Relaxed structures from a DFT study of CO adsorbed on amorphous SiO2 with 4.1 Si-CH3 per nm²

They can include metastable forms and reference structures, such as a clean host or a free molecule. Learned potentials proposed many of the starting structures, and made any amorphous part.

A slab (C7H24O55Si29), relaxed in r2SCAN+rVV10 with the first 34 atoms held:
115
Lattice="12.0481 0 0 -0.1842 12.0409 0 0 0 28" pbc="T T F"
H 6.495 8.504 5
H 1.397 2.37 5.221
H 5.891 4.253 5.189
H 11.44 11.547 5.236
O 0.269 11.591 5.618
O 0.771 2.226 5.933
O 8.161 3.645 6.092
H 10.633 4.226 6.212
Si 6.606 3.958 6.436
Si 6.571 8.685 6.449
Si 0.771 0.764 6.654
O 7.192 10.182 6.744
H 2.94 4.14 6.884
Si 9.444 3.98 7.027
O 5.941 2.668 7.147
O 7.549 7.546 7.092
O 5.076 8.57 7.086
O 2.237 0.405 7.21
O 6.488 5.182 7.481
O 9.145 0.083 7.704
O 11.695 0.874 7.784
O 9.067 5.368 7.81
O 3.884 10.753 7.875
O 9.703 2.679 7.951
Si 7.654 6.183 7.968
Si 7.948 10.878 8
Si 3.326 0.06 8.346
Si 10.2 1.178 8.301
Si 4.285 9.267 8.312
O 8.806 9.659 8.647
O 2.967 8.441 8.835
O 6.863 11.426 9.101
O 5.329 9.28 9.562
O 2.308 11.819 9.685
Si 2.998 4.307 8.334
O 2.995 5.901 8.477
O 4.47 1.164 8.659
Si 5.356 2.518 8.666
O 4.364 3.742 8.986
O 1.776 3.635 9.169
O 7.331 6.455 9.527
Si 2.852 7.03 9.593
O 6.512 2.623 9.815
O 10.333 1.085 9.901
Si 9.223 9.486 10.204
O 1.423 6.813 10.334
O 10.702 10.049 10.439
O 11.707 3.272 10.58
O 4.147 7.03 10.584
Si 1.276 3.342 10.684
O 9.044 7.975 10.716
Si 7.104 11.456 10.711
O 9.016 3.142 10.818
Si 10.438 2.333 10.932
Si 4.983 8.399 10.917
Si 7.571 2.408 11.026
Si 7.706 7.088 10.964
Si 2.025 0.32 11.13
O 7.923 0.84 11.063
O 8.203 10.356 11.093
O 1.976 1.957 11.208
O 0.338 11.86 11.355
O 6.425 7.959 11.513
O 1.652 4.595 11.684
Si 11.458 10.612 11.749
O 5.884 11.222 11.744
Si 1.168 6.159 11.802
O 3.971 9.252 11.848
O 8.067 5.99 12.071
O 0.338 9.364 12.19
O 2.796 11.67 12.247
O 10.735 1.772 12.404
O 11.717 6.212 12.431
O 7.055 2.723 12.537
O 1.952 7.203 12.795
Si 3.383 10.31 12.931
O 10.416 11.196 12.865
H 10.402 4.316 13.163
H 8.928 3.442 13.291
Si 1.164 8.553 13.322
Si 5.996 11.191 13.406
Si 10.323 0.656 13.505
Si 8.572 5.837 13.624
C 9.485 4.239 13.748
H 7.102 9.07 13.706
H 8.314 10.34 13.71
O 8.759 0.966 13.845
O 3.897 3.127 13.751
O 6.209 0.672 13.93
Si 7.351 1.808 13.893
O 2.268 9.584 13.862
O 4.565 10.663 13.946
Si 11.326 6.649 13.995
O 9.733 6.951 14.004
C 7.313 10.085 14.045
C 2.979 2.574 14.098
O 0.06 8.043 14.383
H 6.312 5.398 14.467
H 6.721 7.107 14.587
C 7.111 6.096 14.722
H 0.363 0.736 14.773
H 9.751 3.962 14.766
H -0.03 4.388 14.807
C 11.35 0.829 15.017
H 7.287 10.093 15.138
C -0.071 5.401 15.203
H 11.199 1.801 15.49
C 7.14 2.74 15.463
H 6.125 3.139 15.509
H 0.945 5.7 15.472
H 7.836 3.551 15.642
H 11.104 0.054 15.745
H 7.357 5.973 15.778
H 11.39 5.388 16.123
H 7.241 2.016 16.276

A slab (C7H24O55Si29), relaxed in r2SCAN+rVV10 with the first 34 atoms held:
115
Lattice="12.0481 0 0 -0.1842 12.0409 0 0 0 28" pbc="T T F"
H 6.495 8.504 5
H 1.397 2.37 5.221
H 5.891 4.253 5.189
H 11.44 11.547 5.236
O 0.269 11.591 5.618
O 0.771 2.226 5.933
O 8.161 3.645 6.092
H 10.633 4.226 6.212
Si 6.606 3.958 6.436
Si 6.571 8.685 6.449
Si 0.771 0.764 6.654
O 7.192 10.182 6.744
H 2.94 4.14 6.884
Si 9.444 3.98 7.027
O 5.941 2.668 7.147
O 7.549 7.546 7.092
O 5.076 8.57 7.086
O 2.237 0.405 7.21
O 6.488 5.182 7.481
O 9.145 0.083 7.704
O 11.695 0.874 7.784
O 9.067 5.368 7.81
O 3.884 10.753 7.875
O 9.703 2.679 7.951
Si 7.654 6.183 7.968
Si 7.948 10.878 8
Si 3.326 0.06 8.346
Si 10.2 1.178 8.301
Si 4.285 9.267 8.312
O 8.806 9.659 8.647
O 2.967 8.441 8.835
O 6.863 11.426 9.101
O 5.329 9.28 9.562
O 2.308 11.819 9.685
Si 2.998 4.307 8.334
O 2.995 5.901 8.478
O 4.469 1.164 8.659
Si 5.356 2.518 8.666
O 4.364 3.743 8.986
O 1.776 3.637 9.169
O 7.332 6.455 9.527
Si 2.852 7.031 9.594
O 6.512 2.623 9.816
O 10.334 1.086 9.901
Si 9.223 9.486 10.204
O 1.423 6.812 10.337
O 10.702 10.049 10.439
O 11.707 3.274 10.58
O 4.147 7.031 10.584
Si 1.276 3.342 10.683
O 9.045 7.975 10.715
Si 7.104 11.456 10.711
O 9.016 3.142 10.818
Si 10.438 2.334 10.932
Si 4.983 8.399 10.917
Si 7.571 2.408 11.027
Si 7.707 7.088 10.964
Si 2.025 0.32 11.13
O 7.924 0.84 11.063
O 8.202 10.355 11.093
O 1.974 1.956 11.205
O 0.34 11.857 11.359
O 6.425 7.959 11.513
O 1.656 4.593 11.685
O 5.885 11.224 11.746
Si 1.172 6.157 11.807
O 3.973 9.253 11.849
Si 11.457 10.611 11.751
O 8.069 5.991 12.071
O 0.334 9.361 12.193
O 2.797 11.671 12.248
O 10.735 1.771 12.404
O 11.722 6.206 12.44
O 7.056 2.723 12.539
O 1.955 7.204 12.797
Si 3.385 10.311 12.931
O 10.414 11.195 12.865
H 10.404 4.316 13.166
H 8.93 3.441 13.293
Si 1.165 8.552 13.324
Si 5.998 11.191 13.407
Si 10.323 0.655 13.506
Si 8.574 5.839 13.624
C 9.486 4.24 13.749
H 7.105 9.071 13.703
H 8.315 10.342 13.711
O 8.761 0.968 13.85
O 3.926 2.963 13.77
O 6.211 0.672 13.934
Si 7.351 1.809 13.896
O 2.269 9.585 13.862
O 4.565 10.665 13.947
Si 11.328 6.648 14.002
O 9.734 6.952 14.004
C 7.314 10.085 14.045
C 2.964 2.461 14.072
H 6.304 5.418 14.449
O 0.064 8.041 14.387
H 6.738 7.118 14.603
C 7.112 6.099 14.721
H 0.366 0.72 14.768
H 9.752 3.964 14.768
H -0.027 4.392 14.831
C 11.355 0.824 15.014
H 7.289 10.091 15.137
C -0.082 5.406 15.222
H 11.215 1.799 15.485
C 7.14 2.747 15.463
H 6.133 3.166 15.498
H 0.926 5.712 15.51
H 7.851 3.544 15.648
H 11.103 0.053 15.745
H 7.35 5.953 15.776
H 11.361 5.392 16.131
H 7.218 2.021 16.277

A slab (C7H24O55Si29), relaxed in r2SCAN+rVV10 with the first 34 atoms held:
115
Lattice="12.0481 0 0 -0.1842 12.0409 0 0 0 28" pbc="T T F"
H 6.495 8.504 5
H 1.397 2.37 5.221
H 5.891 4.253 5.189
H 11.44 11.547 5.236
O 0.269 11.591 5.618
O 0.771 2.226 5.933
O 8.161 3.645 6.092
H 10.633 4.226 6.212
Si 6.606 3.958 6.436
Si 6.571 8.685 6.449
Si 0.771 0.764 6.654
O 7.192 10.182 6.744
H 2.94 4.14 6.884
Si 9.444 3.98 7.027
O 5.941 2.668 7.147
O 7.549 7.546 7.092
O 5.076 8.57 7.086
O 2.237 0.405 7.21
O 6.488 5.182 7.481
O 9.145 0.083 7.704
O 11.695 0.874 7.784
O 9.067 5.368 7.81
O 3.884 10.753 7.875
O 9.703 2.679 7.951
Si 7.654 6.183 7.968
Si 7.948 10.878 8
Si 3.326 0.06 8.346
Si 10.2 1.178 8.301
Si 4.285 9.267 8.312
O 8.806 9.659 8.647
O 2.967 8.441 8.835
O 6.863 11.426 9.101
O 5.329 9.28 9.562
O 2.308 11.819 9.685
Si 2.998 4.307 8.334
O 2.995 5.902 8.477
O 4.469 1.164 8.659
Si 5.356 2.518 8.666
O 4.365 3.743 8.986
O 1.777 3.637 9.17
O 7.331 6.455 9.527
Si 2.852 7.03 9.594
O 6.512 2.624 9.815
O 10.333 1.085 9.901
Si 9.223 9.486 10.204
O 1.423 6.812 10.336
O 10.702 10.05 10.439
O 11.708 3.271 10.58
O 4.147 7.03 10.584
Si 1.277 3.342 10.684
O 9.044 7.975 10.716
Si 7.104 11.456 10.711
O 9.016 3.143 10.818
Si 10.438 2.333 10.932
Si 4.983 8.399 10.917
Si 7.571 2.408 11.026
Si 7.707 7.088 10.963
Si 2.026 0.32 11.13
O 7.923 0.841 11.063
O 8.203 10.356 11.093
O 1.978 1.957 11.207
O 0.338 11.861 11.355
O 6.425 7.959 11.513
O 1.652 4.594 11.686
Si 11.458 10.613 11.749
O 5.884 11.223 11.745
Si 1.169 6.158 11.805
O 3.972 9.252 11.849
O 8.068 5.989 12.07
O 0.339 9.364 12.19
O 2.797 11.669 12.246
O 10.735 1.773 12.405
O 11.718 6.21 12.435
O 7.055 2.724 12.538
O 1.952 7.203 12.797
Si 3.384 10.31 12.932
O 10.417 11.197 12.866
H 10.402 4.317 13.162
H 8.929 3.44 13.293
Si 1.164 8.554 13.323
Si 5.996 11.192 13.406
Si 10.322 0.656 13.506
Si 8.571 5.836 13.623
C 9.485 4.239 13.748
H 7.104 9.074 13.709
H 8.315 10.344 13.707
O 8.758 0.966 13.846
O 3.901 3.081 13.789
O 6.208 0.674 13.93
Si 7.351 1.809 13.893
O 2.269 9.584 13.863
O 4.565 10.664 13.946
Si 11.325 6.651 13.998
O 9.731 6.952 14.004
C 7.315 10.09 14.045
C 2.983 2.513 14.109
H 6.301 5.41 14.446
O 0.059 8.045 14.383
H 6.729 7.112 14.595
C 7.106 6.095 14.717
H 0.361 0.738 14.775
H 9.753 3.964 14.766
H -0.035 4.393 14.822
C 11.348 0.831 15.018
H 7.292 10.1 15.138
C -0.078 5.408 15.213
H 11.196 1.804 15.49
C 7.139 2.742 15.464
H 6.133 3.164 15.499
H 0.935 5.708 15.489
H 11.102 0.056 15.746
H 7.851 3.537 15.653
H 7.343 5.954 15.773
H 11.376 5.397 16.13
H 7.214 2.013 16.274

A slab (C7H24O55Si29), relaxed in r2SCAN+rVV10 with the first 34 atoms held:
115
Lattice="12.0481 0 0 -0.1842 12.0409 0 0 0 28" pbc="T T F"
H 6.495 8.504 5
H 1.397 2.37 5.221
H 5.891 4.253 5.189
H 11.44 11.547 5.236
O 0.269 11.591 5.618
O 0.771 2.226 5.933
O 8.161 3.645 6.092
H 10.633 4.226 6.212
Si 6.606 3.958 6.436
Si 6.571 8.685 6.449
Si 0.771 0.764 6.654
O 7.192 10.182 6.744
H 2.94 4.14 6.884
Si 9.444 3.98 7.027
O 5.941 2.668 7.147
O 7.549 7.546 7.092
O 5.076 8.57 7.086
O 2.237 0.405 7.21
O 6.488 5.182 7.481
O 9.145 0.083 7.704
O 11.695 0.874 7.784
O 9.067 5.368 7.81
O 3.884 10.753 7.875
O 9.703 2.679 7.951
Si 7.654 6.183 7.968
Si 7.948 10.878 8
Si 3.326 0.06 8.346
Si 10.2 1.178 8.301
Si 4.285 9.267 8.312
O 8.806 9.659 8.647
O 2.967 8.441 8.835
O 6.863 11.426 9.101
O 5.329 9.28 9.562
O 2.308 11.819 9.685
Si 2.998 4.307 8.334
O 2.997 5.902 8.476
O 4.469 1.164 8.659
Si 5.356 2.518 8.666
O 4.365 3.743 8.986
O 1.777 3.639 9.171
O 7.331 6.456 9.527
Si 2.853 7.03 9.593
O 6.513 2.624 9.814
O 10.334 1.085 9.901
Si 9.223 9.486 10.204
O 1.425 6.811 10.335
O 10.702 10.049 10.438
O 11.709 3.27 10.584
O 4.148 7.03 10.584
Si 1.279 3.341 10.686
O 9.045 7.975 10.716
Si 7.104 11.457 10.711
O 9.018 3.142 10.818
Si 10.44 2.332 10.933
Si 4.984 8.399 10.917
Si 7.572 2.409 11.025
Si 7.707 7.088 10.963
Si 2.026 0.321 11.13
O 7.924 0.841 11.062
O 8.202 10.356 11.093
O 1.979 1.957 11.208
O 0.338 11.862 11.355
O 6.426 7.959 11.514
O 1.655 4.593 11.688
Si 11.458 10.613 11.748
O 5.884 11.226 11.745
Si 1.17 6.158 11.804
O 3.974 9.252 11.85
O 8.069 5.988 12.068
O 0.34 9.365 12.188
O 2.795 11.667 12.247
O 10.734 1.769 12.407
O 11.718 6.211 12.432
O 7.056 2.726 12.536
O 1.952 7.203 12.796
Si 3.383 10.31 12.932
O 10.415 11.193 12.864
H 10.403 4.318 13.155
H 8.934 3.435 13.294
Si 1.164 8.553 13.321
Si 5.993 11.197 13.407
Si 10.316 0.651 13.504
Si 8.571 5.833 13.622
C 9.489 4.238 13.744
H 7.093 9.077 13.721
H 8.311 10.341 13.704
O 8.752 0.962 13.841
O 6.201 0.68 13.929
Si 7.348 1.812 13.892
O 2.268 9.584 13.863
O 4.563 10.666 13.947
C 3.63 2.92 14.029
Si 11.325 6.65 13.995
O 9.731 6.949 14.003
C 7.311 10.095 14.048
O 2.692 2.342 14.261
H 6.3 5.409 14.439
O 0.057 8.045 14.381
H 6.734 7.109 14.599
C 7.107 6.089 14.716
H 0.345 0.687 14.796
H 9.762 3.966 14.762
H -0.029 4.392 14.813
C 11.333 0.819 15.023
H 7.293 10.113 15.141
C -0.074 5.406 15.208
H 11.205 1.802 15.481
C 7.146 2.744 15.463
H 6.152 3.195 15.487
H 0.939 5.708 15.483
H 7.879 3.517 15.663
H 11.054 0.063 15.759
H 7.342 5.941 15.771
H 11.381 5.391 16.125
H 7.191 2.01 16.271

A slab (C7H24O55Si29), relaxed in r2SCAN+rVV10 with the first 34 atoms held:
115
Lattice="12.0481 0 0 -0.1842 12.0409 0 0 0 28" pbc="T T F"
H 6.495 8.504 5
H 1.397 2.37 5.221
H 5.891 4.253 5.189
H 11.44 11.547 5.236
O 0.269 11.591 5.618
O 0.771 2.226 5.933
O 8.161 3.645 6.092
H 10.633 4.226 6.212
Si 6.606 3.958 6.436
Si 6.571 8.685 6.449
Si 0.771 0.764 6.654
O 7.192 10.182 6.744
H 2.94 4.14 6.884
Si 9.444 3.98 7.027
O 5.941 2.668 7.147
O 7.549 7.546 7.092
O 5.076 8.57 7.086
O 2.237 0.405 7.21
O 6.488 5.182 7.481
O 9.145 0.083 7.704
O 11.695 0.874 7.784
O 9.067 5.368 7.81
O 3.884 10.753 7.875
O 9.703 2.679 7.951
Si 7.654 6.183 7.968
Si 7.948 10.878 8
Si 3.326 0.06 8.346
Si 10.2 1.178 8.301
Si 4.285 9.267 8.312
O 8.806 9.659 8.647
O 2.967 8.441 8.835
O 6.863 11.426 9.101
O 5.329 9.28 9.562
O 2.308 11.819 9.685
Si 2.998 4.303 8.334
O 2.985 5.897 8.481
O 4.468 1.166 8.659
Si 5.357 2.518 8.666
O 4.368 3.746 8.985
O 1.781 3.621 9.167
O 7.322 6.457 9.524
Si 2.849 7.031 9.593
O 6.514 2.624 9.813
O 10.335 1.085 9.901
Si 9.219 9.48 10.206
O 1.418 6.82 10.336
O 10.7 10.035 10.453
O 11.707 3.274 10.575
O 4.145 7.029 10.582
Si 1.278 3.334 10.681
O 9.035 7.968 10.716
Si 7.103 11.456 10.712
O 9.018 3.141 10.817
Si 10.441 2.334 10.931
Si 4.979 8.399 10.916
Si 7.571 2.409 11.027
Si 7.695 7.083 10.962
Si 2.025 0.313 11.133
O 7.92 0.841 11.066
O 8.203 10.356 11.093
O 1.964 1.949 11.217
O 0.343 11.839 11.36
O 6.42 7.961 11.514
O 1.655 4.594 11.674
O 5.883 11.218 11.743
Si 1.173 6.156 11.8
O 3.966 9.249 11.847
Si 11.45 10.604 11.764
O 8.038 5.973 12.062
O 0.31 9.347 12.229
O 2.795 11.662 12.25
O 10.745 1.779 12.405
O 11.723 6.197 12.441
O 7.057 2.734 12.536
O 1.958 7.196 12.793
Si 3.388 10.308 12.935
O 10.412 11.206 12.873
H 8.944 3.487 13.248
H 10.432 4.34 13.224
Si 1.173 8.541 13.336
Si 6.001 11.194 13.406
Si 10.323 0.668 13.511
Si 8.549 5.857 13.617
H 7.119 9.08 13.709
H 8.322 10.356 13.711
O 8.762 0.986 13.845
C 9.483 4.267 13.76
O 6.212 0.678 13.919
Si 7.349 1.82 13.896
O 9.685 7.026 13.924
O 2.274 9.577 13.867
O 4.572 10.659 13.946
Si 11.261 6.688 13.963
C 7.322 10.097 14.046
H 0.711 3.858 14.278
O 0.086 8.002 14.408
H 6.307 5.411 14.505
H 6.707 7.124 14.594
C 7.106 6.117 14.734
H 0.359 0.742 14.791
H 9.685 3.964 14.784
H 1.761 5.13 14.866
C 11.345 0.847 15.025
C 0.884 4.528 15.128
H 7.297 10.106 15.139
C 11.735 5.418 15.318
H 11.192 1.821 15.493
C 7.118 2.751 15.462
H 6.098 3.137 15.498
H 7.803 3.568 15.655
H 11.091 0.078 15.757
H 7.382 6.01 15.784
H 1.083 3.947 16.028
H 7.215 2.026 16.275
O 11.082 5.411 16.346
